Relaxed crystal structures

Mg2B2O5 (P21/c), relaxed in r2SCAN:
{"group": "P2_1/c", "cell": {"a": 9.197, "b": 3.109, "c": 12.393, "beta": 104.95}, "sites": [["Mg", "4e", 0.1025, 0.2557, 0.4372], ["Mg", "4e", 0.352, 0.7316, 0.3549], ["B", "4e", 0.1682, 0.1624, 0.6902], ["B", "4e", 0.3572, 0.6886, 0.091], ["O", "4e", 0.0549, 0.2535, 0.0978], ["O", "4e", 0.178, 0.2328, 0.2978], ["O", "4e", 0.2587, 0.7543, 0.4887], ["O", "4e", 0.2977, -0.072, 0.6814], ["O", "4e", 0.4932, 0.232, 0.3875]]}
